Relaxed structures from a DFT study of Cr on Ni's site at the 1/2⟨110⟩ edge dislocation in Ni (Fm-3m)

They can include metastable forms and reference structures, such as a clean host or a free molecule. Learned potentials proposed many of the starting structures, and made any amorphous part.

The defect in the dipole's cell (CrNi743, net moment 478.4 μB), relaxed in RPBE with the first 502 atoms held:
744
Lattice="39.1815 0 0 0.065 24.6281 2.177 0 0 8.7077" pbc="T T T"
Ni 13.014 1.258 0.639
Ni 28.683 6.847 0.636
Ni 23.668 6.92 0.636
Ni 26.174 6.865 0.636
Ni 31.193 6.863 0.636
Ni 33.701 6.915 0.635
Ni 21.172 7.009 0.636
Ni 36.202 7.001 0.634
Ni 18.698 7.128 0.649
Ni 38.684 7.111 0.64
Ni 26.06 0.731 0.725
Ni 28.665 0.705 0.728
Ni 31.269 0.728 0.726
Ni 23.46 0.802 0.715
Ni 33.866 0.796 0.716
Ni 20.858 0.911 0.698
Ni 36.464 0.9 0.699
Ni 18.248 1.038 0.679
Ni 39.068 1.021 0.682
Ni 15.633 1.165 0.658
Ni 1.95 7.242 0.672
Ni 16.267 7.271 0.694
Ni 4.35 7.377 0.751
Ni 13.881 7.39 0.792
Ni 6.726 7.414 0.866
Ni 9.112 7.386 0.933
Ni 11.504 7.396 0.901
Ni 17.029 3.124 1.344
Ni 3.725 3.226 1.322
Ni 14.4 3.247 1.309
Ni 6.372 3.305 1.284
Ni 9.052 3.316 1.261
Ni 11.738 3.307 1.273
Ni 25.069 15.135 1.347
Ni 24.807 2.797 1.403
Ni 27.382 2.752 1.409
Ni 29.956 2.751 1.409
Ni 32.53 2.794 1.404
Ni 22.227 2.881 1.39
Ni 35.106 2.874 1.392
Ni 19.637 2.994 1.37
Ni 37.691 2.981 1.375
Ni 1.107 3.103 1.352
Ni 24.971 8.947 1.364
Ni 27.45 8.913 1.356
Ni 29.931 8.911 1.356
Ni 32.411 8.943 1.363
Ni 22.498 9.021 1.375
Ni 34.887 9.013 1.372
Ni 20.04 9.131 1.393
Ni 37.35 9.117 1.386
Ni 0.614 9.246 1.412
Ni 17.6 9.268 1.424
Ni 32.336 15.127 1.351
Ni 22.64 15.215 1.405
Ni 34.765 15.207 1.408
Ni 20.211 15.354 1.45
Ni 15.171 9.404 1.471
Ni 12.743 9.474 1.529
Ni 17.768 15.489 1.479
Ni 7.706 5.32 1.839
Ni 10.4 5.315 1.826
Ni 4.979 5.29 1.928
Ni 13.115 5.297 1.888
Ni 28.704 17.22 1.934
Ni 18.449 5.08 2.047
Ni 2.304 5.186 2.016
Ni 15.824 5.208 1.991
Ni 26.314 17.205 1.98
Ni 31.092 17.194 1.988
Ni 26.131 4.813 2.101
Ni 28.675 4.793 2.104
Ni 31.219 4.811 2.102
Ni 23.583 4.872 2.093
Ni 33.765 4.868 2.095
Ni 21.026 4.964 2.076
Ni 36.318 4.956 2.081
Ni 38.884 5.065 2.058
Ni 23.775 11.042 2.103
Ni 26.235 10.99 2.083
Ni 28.695 10.974 2.074
Ni 31.156 10.986 2.083
Ni 33.618 11.035 2.101
Ni 21.322 11.14 2.126
Ni 36.073 11.129 2.122
Ni 23.938 17.223 2.092
Ni 33.468 17.216 2.102
Ni 18.88 11.273 2.152
Ni 16.441 11.41 2.183
Ni 21.547 17.353 2.184
Ni 19.109 17.493 2.223
Ni 27.405 23.308 2.239
Ni 30.05 23.306 2.238
Ni 24.772 23.355 2.228
Ni 32.679 23.351 2.227
Ni 35.293 23.446 2.207
Ni 22.154 23.455 2.208
Ni 19.539 23.582 2.188
Ni 16.931 23.709 2.169
Ni 16.941 1.103 2.846
Ni 14.324 1.217 2.825
Ni 29.938 6.85 2.813
Ni 24.92 6.888 2.813
Ni 27.428 6.852 2.813
Ni 32.447 6.885 2.813
Ni 22.418 6.961 2.812
Ni 34.953 6.954 2.812
Ni 19.931 7.065 2.817
Ni 37.446 7.053 2.812
Ni 0.732 7.174 2.829
Ni 17.476 7.196 2.843
Ni 27.479 13.049 2.788
Ni 29.92 13.046 2.789
Ni 25.035 13.074 2.814
Ni 32.365 13.067 2.815
Ni 34.812 13.142 2.85
Ni 22.589 13.151 2.85
Ni 27.362 0.712 2.904
Ni 29.968 0.711 2.905
Ni 24.76 0.761 2.898
Ni 32.568 0.757 2.899
Ni 35.164 0.845 2.885
Ni 22.16 0.853 2.884
Ni 19.554 0.973 2.865
Ni 37.765 0.959 2.868
Ni 3.156 7.313 2.882
Ni 15.07 7.342 2.914
Ni 20.15 13.279 2.883
Ni 17.709 13.417 2.911
Ni 5.539 7.412 2.986
Ni 12.693 7.405 3.028
Ni 20.642 19.477 3.014
Ni 18.051 19.599 2.978
Ni 7.917 7.398 3.088
Ni 10.31 7.385 3.107
Ni 34.149 19.347 3.078
Ni 23.295 19.355 3.089
Ni 26.022 19.294 3.191
Ni 28.723 19.287 3.222
Ni 31.426 19.287 3.182
Ni 7.709 3.316 3.446
Ni 10.396 3.313 3.439
Ni 38.988 3.041 3.541
Ni 18.335 3.058 3.535
Ni 2.413 3.166 3.515
Ni 15.718 3.189 3.505
Ni 5.044 3.275 3.48
Ni 13.074 3.287 3.467
Ni 26.21 8.926 3.536
Ni 28.69 8.908 3.532
Ni 31.171 8.923 3.536
Ni 23.733 8.979 3.546
Ni 33.65 8.973 3.544
Ni 26.282 15.124 3.499
Ni 28.702 15.123 3.478
Ni 31.123 15.117 3.502
Ni 28.669 2.746 3.586
Ni 23.518 2.835 3.574
Ni 26.095 2.769 3.584
Ni 31.243 2.767 3.585
Ni 33.817 2.83 3.576
Ni 20.934 2.935 3.558
Ni 36.397 2.925 3.561
Ni 21.267 9.072 3.56
Ni 36.121 9.061 3.555
Ni 18.818 9.197 3.583
Ni 38.576 9.179 3.574
Ni 16.385 9.34 3.623
Ni 23.854 15.164 3.553
Ni 33.551 15.156 3.557
Ni 21.427 15.282 3.606
Ni 35.98 15.273 3.609
Ni 18.992 15.424 3.644
Ni 13.957 9.45 3.677
Ni 16.54 15.546 3.665
Ni 32.739 21.32 3.747
Ni 22.068 21.431 3.714
Ni 35.373 21.423 3.711
Ni 19.453 21.563 3.685
Ni 16.857 21.684 3.663
Ni 24.708 21.325 3.751
Ni 27.382 21.292 3.781
Ni 30.07 21.288 3.779
Ni 9.055 5.318 4.001
Ni 11.751 5.312 4.023
Ni 6.346 5.315 4.052
Ni 14.48 5.262 4.12
Ni 27.507 17.217 4.121
Ni 29.9 17.211 4.126
Ni 19.742 5.019 4.241
Ni 37.598 5.008 4.248
Ni 0.997 5.125 4.218
Ni 17.145 5.144 4.201
Ni 3.63 5.245 4.156
Ni 25.125 17.199 4.21
Ni 32.28 17.189 4.22
Ni 24.858 4.838 4.275
Ni 27.404 4.798 4.28
Ni 29.947 4.797 4.28
Ni 32.491 4.835 4.277
Ni 22.306 4.915 4.263
Ni 35.04 4.909 4.266
Ni 25.005 11.011 4.269
Ni 27.465 10.979 4.253
Ni 29.926 10.977 4.254
Ni 32.387 11.005 4.269
Ni 22.548 11.086 4.291
Ni 34.847 11.077 4.288
Ni 20.1 11.204 4.315
Ni 37.297 11.19 4.31
Ni 17.661 11.343 4.344
Ni 22.747 17.28 4.322
Ni 34.66 17.274 4.329
Ni 15.63 23.765 4.337
Ni 15.22 11.467 4.377
Ni 20.335 17.426 4.386
Ni 17.874 17.554 4.407
Ni 26.086 23.325 4.412
Ni 28.728 23.302 4.417
Ni 31.367 23.322 4.411
Ni 23.463 23.399 4.395
Ni 33.986 23.393 4.394
Ni 20.846 23.517 4.375
Ni 36.598 23.506 4.375
Ni 18.234 23.647 4.355
Ni 18.248 1.038 5.032
Ni 39.068 1.021 5.036
Ni 15.633 1.165 5.012
Ni 13.014 1.258 4.993
Ni 28.683 6.847 4.99
Ni 23.668 6.92 4.989
Ni 26.174 6.865 4.99
Ni 31.193 6.863 4.99
Ni 33.701 6.915 4.989
Ni 21.172 7.009 4.99
Ni 36.202 7.001 4.988
Ni 18.698 7.128 5.003
Ni 38.684 7.111 4.994
Ni 1.95 7.242 5.026
Ni 16.267 7.271 5.048
Ni 28.699 13.046 4.962
Ni 23.811 13.104 5.009
Ni 26.257 13.056 4.975
Ni 31.142 13.051 4.976
Ni 33.589 13.097 5.01
Ni 21.369 13.211 5.044
Ni 36.033 13.2 5.043
Ni 26.06 0.731 5.079
Ni 28.665 0.706 5.082
Ni 31.269 0.728 5.08
Ni 23.46 0.802 5.069
Ni 33.866 0.796 5.069
Ni 20.858 0.911 5.052
Ni 36.464 0.9 5.053
Ni 4.35 7.376 5.105
Ni 13.881 7.39 5.146
Ni 18.93 13.349 5.075
Ni 16.486 13.479 5.1
Ni 16.768 19.653 5.144
Ni 6.726 7.414 5.22
Ni 21.957 19.413 5.221
Ni 35.48 19.403 5.214
Ni 19.341 19.54 5.171
Ni 9.112 7.386 5.287
Ni 11.504 7.395 5.255
Ni 24.656 19.314 5.321
Ni 32.793 19.306 5.309
Ni 27.377 19.29 5.393
Ni 30.069 19.285 5.389
Ni 6.372 3.305 5.638
Ni 9.051 3.316 5.615
Ni 11.738 3.307 5.626
Ni 22.227 2.881 5.744
Ni 35.106 2.874 5.746
Ni 19.637 2.994 5.724
Ni 37.691 2.981 5.728
Ni 1.107 3.103 5.706
Ni 17.029 3.124 5.698
Ni 3.725 3.226 5.675
Ni 14.4 3.247 5.663
Ni 24.971 8.947 5.717
Ni 27.45 8.913 5.71
Ni 29.931 8.911 5.71
Ni 32.411 8.943 5.716
Ni 22.498 9.021 5.729
Ni 34.887 9.013 5.726
Ni 20.04 9.131 5.746
Ni 37.35 9.117 5.739
Ni 25.069 15.135 5.701
Ni 27.492 15.124 5.66
Ni 29.911 15.119 5.662
Ni 32.336 15.127 5.705
Ni 24.807 2.797 5.757
Ni 27.382 2.752 5.762
Ni 29.956 2.751 5.763
Ni 32.53 2.794 5.758
Ni 0.614 9.246 5.765
Ni 17.6 9.268 5.778
Ni 15.171 9.404 5.825
Ni 22.64 15.215 5.758
Ni 34.765 15.207 5.761
Ni 20.211 15.354 5.804
Ni 17.768 15.489 5.833
Ni 18.153 21.625 5.85
Ni 12.743 9.474 5.883
Ni 26.041 21.301 5.946
Ni 31.409 21.295 5.943
Ni 23.384 21.371 5.908
Ni 34.06 21.365 5.905
Ni 20.758 21.497 5.875
Ni 28.726 21.289 5.962
Ni 7.706 5.32 6.193
Ni 10.4 5.315 6.18
Ni 13.115 5.297 6.241
Ni 15.824 5.208 6.345
Ni 4.98 5.29 6.282
Ni 26.314 17.205 6.333
Ni 28.704 17.22 6.288
Ni 31.092 17.194 6.342
Ni 23.583 4.872 6.447
Ni 33.765 4.868 6.449
Ni 21.026 4.964 6.43
Ni 36.318 4.956 6.435
Ni 18.449 5.08 6.401
Ni 38.884 5.065 6.412
Ni 2.304 5.186 6.37
Ni 26.235 10.99 6.437
Ni 28.695 10.974 6.428
Ni 31.156 10.986 6.437
Ni 23.938 17.223 6.446
Ni 26.131 4.813 6.455
Ni 28.675 4.793 6.458
Ni 31.219 4.811 6.456
Ni 23.775 11.042 6.457
Ni 33.618 11.035 6.455
Ni 21.322 11.14 6.479
Ni 36.073 11.129 6.476
Ni 18.88 11.273 6.506
Ni 16.441 11.41 6.537
Ni 33.468 17.216 6.456
Ni 21.547 17.353 6.537
Ni 19.539 23.582 6.542
Ni 16.931 23.709 6.523
Ni 19.109 17.493 6.577
Ni 27.405 23.308 6.593
Ni 30.05 23.306 6.592
Ni 24.772 23.355 6.582
Ni 32.679 23.351 6.581
Ni 35.293 23.446 6.561
Ni 22.154 23.455 6.562
Ni 27.479 13.049 7.142
Ni 29.92 13.046 7.142
Ni 35.164 0.845 7.239
Ni 22.16 0.853 7.238
Ni 19.554 0.973 7.219
Ni 37.765 0.959 7.222
Ni 16.941 1.103 7.2
Ni 14.324 1.217 7.179
Ni 29.938 6.85 7.167
Ni 24.92 6.888 7.167
Ni 27.428 6.852 7.167
Ni 32.447 6.885 7.167
Ni 22.418 6.961 7.166
Ni 34.953 6.954 7.166
Ni 19.931 7.065 7.171
Ni 37.446 7.053 7.167
Ni 0.732 7.174 7.183
Ni 17.476 7.196 7.197
Ni 3.156 7.313 7.236
Ni 25.035 13.074 7.168
Ni 32.365 13.067 7.169
Ni 34.812 13.142 7.204
Ni 22.589 13.151 7.204
Ni 20.15 13.279 7.237
Ni 27.362 0.712 7.258
Ni 29.968 0.711 7.259
Ni 24.76 0.761 7.252
Ni 32.568 0.757 7.253
Ni 15.07 7.342 7.268
Ni 5.539 7.412 7.34
Ni 17.709 13.417 7.265
Ni 18.051 19.599 7.332
Ni 7.917 7.398 7.442
Ni 12.694 7.405 7.382
Ni 34.149 19.347 7.432
Ni 23.294 19.354 7.442
Ni 20.642 19.477 7.368
Ni 10.31 7.385 7.461
Ni 26.022 19.294 7.545
Ni 31.426 19.287 7.536
Ni 28.723 19.288 7.576
Ni 5.044 3.275 7.834
Ni 7.709 3.316 7.8
Ni 10.396 3.314 7.793
Ni 13.074 3.287 7.821
Ni 28.702 15.123 7.833
Ni 28.669 2.746 7.94
Ni 23.518 2.835 7.928
Ni 26.095 2.769 7.938
Ni 31.243 2.767 7.939
Ni 33.817 2.83 7.93
Ni 20.934 2.935 7.912
Ni 36.397 2.925 7.915
Ni 38.988 3.041 7.895
Ni 18.335 3.058 7.889
Ni 2.413 3.167 7.869
Ni 15.718 3.19 7.859
Ni 26.21 8.926 7.89
Ni 28.69 8.908 7.886
Ni 31.171 8.923 7.89
Ni 23.733 8.979 7.9
Ni 33.65 8.973 7.898
Ni 21.267 9.072 7.914
Ni 36.121 9.061 7.909
Ni 18.818 9.197 7.937
Ni 38.576 9.179 7.928
Ni 26.282 15.124 7.853
Ni 31.123 15.117 7.856
Ni 23.854 15.164 7.907
Ni 33.551 15.156 7.911
Ni 16.385 9.34 7.977
Ni 13.957 9.45 8.031
Ni 21.427 15.282 7.961
Ni 35.98 15.273 7.963
Ni 18.992 15.424 7.998
Ni 16.54 15.546 8.019
Ni 19.453 21.563 8.038
Ni 16.857 21.684 8.016
Ni 24.707 21.325 8.105
Ni 27.382 21.292 8.135
Ni 30.069 21.288 8.133
Ni 32.739 21.32 8.101
Ni 22.068 21.431 8.067
Ni 35.373 21.423 8.065
Ni 6.346 5.315 8.406
Ni 9.054 5.318 8.355
Ni 11.751 5.312 8.377
Ni 3.63 5.245 8.51
Ni 14.48 5.262 8.474
Ni 27.507 17.217 8.475
Ni 29.901 17.211 8.48
Ni 24.858 4.838 8.629
Ni 27.404 4.798 8.634
Ni 29.947 4.797 8.635
Ni 32.491 4.835 8.631
Ni 22.306 4.915 8.617
Ni 35.04 4.909 8.62
Ni 19.742 5.019 8.595
Ni 37.598 5.008 8.602
Ni 0.997 5.125 8.572
Ni 17.145 5.144 8.556
Ni 25.005 11.011 8.623
Ni 27.465 10.979 8.608
Ni 29.926 10.976 8.608
Ni 32.387 11.005 8.623
Ni 22.548 11.086 8.645
Ni 34.847 11.077 8.642
Ni 25.125 17.2 8.564
Ni 32.28 17.189 8.575
Ni 20.1 11.204 8.669
Ni 37.297 11.19 8.664
Ni 17.661 11.343 8.698
Ni 15.22 11.467 8.731
Ni 22.747 17.28 8.676
Ni 34.66 17.274 8.683
Ni 20.335 17.426 8.74
Ni 23.463 23.399 8.749
Ni 33.986 23.393 8.749
Ni 20.846 23.517 8.729
Ni 36.598 23.506 8.729
Ni 18.234 23.647 8.709
Ni 15.63 23.765 8.691
Ni 17.874 17.554 8.761
Ni 26.086 23.325 8.766
Ni 28.728 23.303 8.771
Ni 31.367 23.322 8.765
Ni 28.699 13.046 9.315
Ni 26.258 13.056 9.329
Ni 31.142 13.051 9.331
Ni 23.811 13.104 9.363
Ni 33.589 13.097 9.364
Ni 21.369 13.211 9.398
Ni 36.033 13.2 9.397
Ni 18.93 13.349 9.429
Ni 16.486 13.479 9.454
Ni 19.341 19.54 9.525
Ni 16.768 19.653 9.498
Ni 21.957 19.413 9.576
Ni 35.48 19.403 9.569
Ni 24.656 19.314 9.675
Ni 27.377 19.289 9.747
Ni 30.069 19.285 9.744
Ni 32.793 19.306 9.663
Ni 27.492 15.124 10.014
Ni 29.911 15.119 10.016
Ni 20.758 21.497 10.229
Ni 18.153 21.625 10.204
Ni 26.041 21.301 10.3
Ni 28.726 21.289 10.316
Ni 31.409 21.295 10.297
Ni 23.384 21.371 10.262
Ni 34.06 21.365 10.259
Ni 5.108 1.245 0.643
Ni 7.734 1.296 0.63
Ni 10.379 1.3 0.629
Ni 2.495 1.145 0.663
Ni 3.046 9.381 1.454
Ni 5.475 9.472 1.51
Ni 37.195 15.341 1.452
Ni 0.456 15.472 1.48
Ni 2.918 15.579 1.496
Ni 15.309 15.595 1.495
Ni 5.392 15.652 1.505
Ni 7.876 15.689 1.512
Ni 10.356 15.693 1.513
Ni 12.836 15.663 1.506
Ni 7.901 9.486 1.558
Ni 10.321 9.48 1.565
Ni 38.518 11.255 2.146
Ni 6.521 23.871 2.142
Ni 9.124 23.9 2.139
Ni 11.729 23.88 2.142
Ni 1.777 11.388 2.175
Ni 4.22 11.496 2.209
Ni 13.998 11.509 2.218
Ni 6.667 11.55 2.243
Ni 35.861 17.344 2.189
Ni 38.299 17.478 2.226
Ni 1.587 17.591 2.234
Ni 16.632 17.608 2.233
Ni 4.098 17.68 2.233
Cr 6.608 17.737 2.234
Ni 11.642 17.743 2.233
Ni 14.139 17.693 2.233
Ni 9.121 17.758 2.233
Ni 37.902 23.568 2.189
Ni 1.325 23.69 2.171
Ni 3.923 23.798 2.153
Ni 14.33 23.814 2.152
Ni 9.111 11.558 2.262
Ni 11.552 11.55 2.251
Ni 1.189 1.083 2.85
Ni 3.801 1.2 2.83
Ni 6.419 1.277 2.813
Ni 9.056 1.303 2.805
Ni 11.7 1.285 2.81
Ni 37.252 13.266 2.881
Ni 0.512 13.399 2.909
Ni 2.962 13.516 2.931
Ni 15.26 13.531 2.934
Ni 5.304 19.766 2.947
Ni 7.851 19.809 2.942
Ni 10.394 19.809 2.942
Ni 12.94 19.774 2.948
Ni 5.42 13.593 2.952
Ni 7.881 13.626 2.969
Ni 10.341 13.628 2.97
Ni 12.802 13.6 2.956
Ni 36.79 19.465 3.01
Ni 0.193 19.583 2.978
Ni 2.754 19.685 2.958
Ni 15.49 19.702 2.958
Ni 1.832 9.315 3.608
Ni 38.415 15.409 3.645
Ni 6.55 21.834 3.637
Ni 11.699 21.841 3.639
Ni 14.275 21.78 3.647
Ni 9.133 21.871 3.639
Ni 4.26 9.437 3.658
Ni 6.689 9.486 3.715
Ni 9.111 9.482 3.744
Ni 11.531 9.481 3.729
Ni 1.686 15.53 3.665
Ni 4.155 15.623 3.678
Ni 14.073 15.634 3.678
Ni 6.633 15.676 3.689
Ni 9.114 15.697 3.691
Ni 11.595 15.684 3.686
Ni 37.982 21.548 3.684
Ni 1.393 21.666 3.664
Ni 3.965 21.777 3.651
Ni 0.557 11.322 4.337
Ni 2.622 23.75 4.341
Ni 5.222 23.84 4.323
Ni 7.821 23.892 4.316
Ni 10.429 23.899 4.319
Ni 13.031 23.853 4.323
Ni 2.998 11.449 4.368
Ni 5.444 11.53 4.404
Ni 12.774 11.536 4.413
Ni 7.89 11.557 4.433
Ni 10.331 11.557 4.437
Ni 37.076 17.414 4.39
Ni 0.356 17.538 4.409
Ni 2.847 17.64 4.408
Ni 5.352 17.713 4.412
Ni 12.884 17.723 4.41
Ni 15.386 17.655 4.411
Ni 7.865 17.752 4.412
Ni 10.376 17.756 4.407
Ni 39.204 23.63 4.357
Ni 2.495 1.143 5.017
Ni 5.108 1.245 4.997
Ni 7.734 1.296 4.984
Ni 10.379 1.298 4.983
Ni 38.473 13.333 5.072
Ni 1.735 13.461 5.097
Ni 4.19 13.561 5.119
Ni 6.651 13.603 5.147
Ni 9.111 13.631 5.149
Ni 11.572 13.618 5.141
Ni 14.032 13.571 5.122
Ni 1.476 19.636 5.143
Ni 4.03 19.728 5.127
Ni 14.213 19.742 5.129
Ni 6.578 19.788 5.119
Ni 9.123 19.812 5.117
Ni 11.666 19.796 5.121
Ni 38.088 19.525 5.168
Ni 3.046 9.381 5.808
Ni 37.195 15.342 5.806
Ni 0.457 15.472 5.834
Ni 2.918 15.581 5.849
Ni 15.308 15.595 5.849
Ni 2.684 21.719 5.833
Ni 15.564 21.736 5.831
Ni 5.262 21.802 5.815
Ni 12.986 21.816 5.819
Ni 7.837 21.851 5.81
Ni 10.412 21.856 5.814
Ni 5.475 9.472 5.864
Ni 7.901 9.486 5.912
Ni 10.321 9.48 5.919
Ni 5.393 15.656 5.861
Ni 7.874 15.692 5.868
Ni 10.355 15.694 5.867
Ni 12.835 15.663 5.86
Ni 36.68 21.485 5.874
Ni 0.099 21.609 5.851
Ni 38.518 11.255 6.5
Ni 1.776 11.388 6.528
Ni 35.861 17.345 6.543
Ni 37.902 23.568 6.543
Ni 1.324 23.69 6.526
Ni 3.924 23.797 6.508
Ni 14.33 23.814 6.506
Ni 6.521 23.873 6.493
Ni 9.124 23.899 6.493
Ni 11.73 23.88 6.497
Ni 4.22 11.498 6.562
Ni 6.667 11.547 6.599
Ni 13.998 11.509 6.572
Ni 9.111 11.559 6.615
Ni 11.552 11.55 6.604
Ni 38.302 17.478 6.58
Ni 1.598 17.591 6.588
Ni 16.633 17.608 6.587
Ni 4.086 17.68 6.588
Ni 6.608 17.736 6.587
Ni 11.63 17.743 6.587
Ni 14.136 17.693 6.587
Ni 9.133 17.758 6.587
Ni 1.19 1.083 7.204
Ni 3.801 1.199 7.184
Ni 6.419 1.277 7.166
Ni 9.056 1.303 7.159
Ni 11.699 1.285 7.163
Ni 37.252 13.266 7.235
Ni 0.512 13.399 7.262
Ni 2.96 13.515 7.285
Ni 15.26 13.531 7.288
Ni 5.419 13.593 7.309
Ni 7.882 13.626 7.325
Ni 10.343 13.627 7.324
Ni 12.803 13.6 7.309
Ni 0.194 19.582 7.331
Ni 2.755 19.684 7.313
Ni 15.489 19.701 7.312
Ni 5.305 19.761 7.298
Ni 7.85 19.803 7.294
Ni 10.394 19.809 7.297
Ni 12.939 19.773 7.301
Ni 36.791 19.465 7.364
Ni 1.831 9.315 7.962
Ni 4.26 9.436 8.012
Ni 38.415 15.409 7.999
Ni 1.686 15.53 8.02
Ni 4.154 15.622 8.033
Ni 14.073 15.634 8.031
Ni 6.633 15.678 8.042
Ni 9.116 15.696 8.046
Ni 11.596 15.683 8.041
Ni 37.983 21.548 8.038
Ni 1.394 21.666 8.018
Ni 3.977 21.764 8.001
Ni 6.55 21.843 7.981
Ni 11.698 21.84 7.993
Ni 14.274 21.78 8.001
Ni 9.122 21.858 7.989
Ni 6.689 9.486 8.068
Ni 9.111 9.481 8.098
Ni 11.531 9.481 8.083
Ni 0.556 11.322 8.691
Ni 2.996 11.446 8.721
Ni 37.076 17.414 8.743
Ni 39.205 23.63 8.711
Ni 2.625 23.746 8.693
Ni 5.222 23.84 8.678
Ni 7.821 23.892 8.671
Ni 10.426 23.895 8.671
Ni 13.03 23.852 8.677
Ni 5.443 11.53 8.758
Ni 12.775 11.536 8.767
Ni 7.89 11.556 8.787
Ni 10.333 11.553 8.79
Ni 0.356 17.537 8.763
Ni 2.847 17.639 8.768
Ni 5.353 17.712 8.762
Ni 12.884 17.722 8.763
Ni 15.386 17.654 8.764
Ni 7.865 17.751 8.762
Ni 10.376 17.754 8.767
Ni 38.472 13.333 9.426
Ni 1.734 13.46 9.451
Ni 4.183 13.548 9.469
Ni 6.65 13.614 9.493
Ni 9.118 13.617 9.5
Ni 11.573 13.617 9.495
Ni 14.032 13.571 9.476
Ni 38.088 19.525 9.522
Ni 1.476 19.636 9.498
Ni 4.031 19.727 9.482
Ni 14.213 19.742 9.482
Ni 6.578 19.791 9.472
Ni 9.121 19.811 9.472
Ni 11.666 19.795 9.476
Ni 36.68 21.485 10.227
Ni 0.099 21.609 10.204
Ni 2.687 21.718 10.186
Ni 15.565 21.736 10.185
Ni 5.264 21.804 10.172
Ni 12.985 21.815 10.173
Ni 7.836 21.851 10.166
Ni 10.41 21.855 10.167
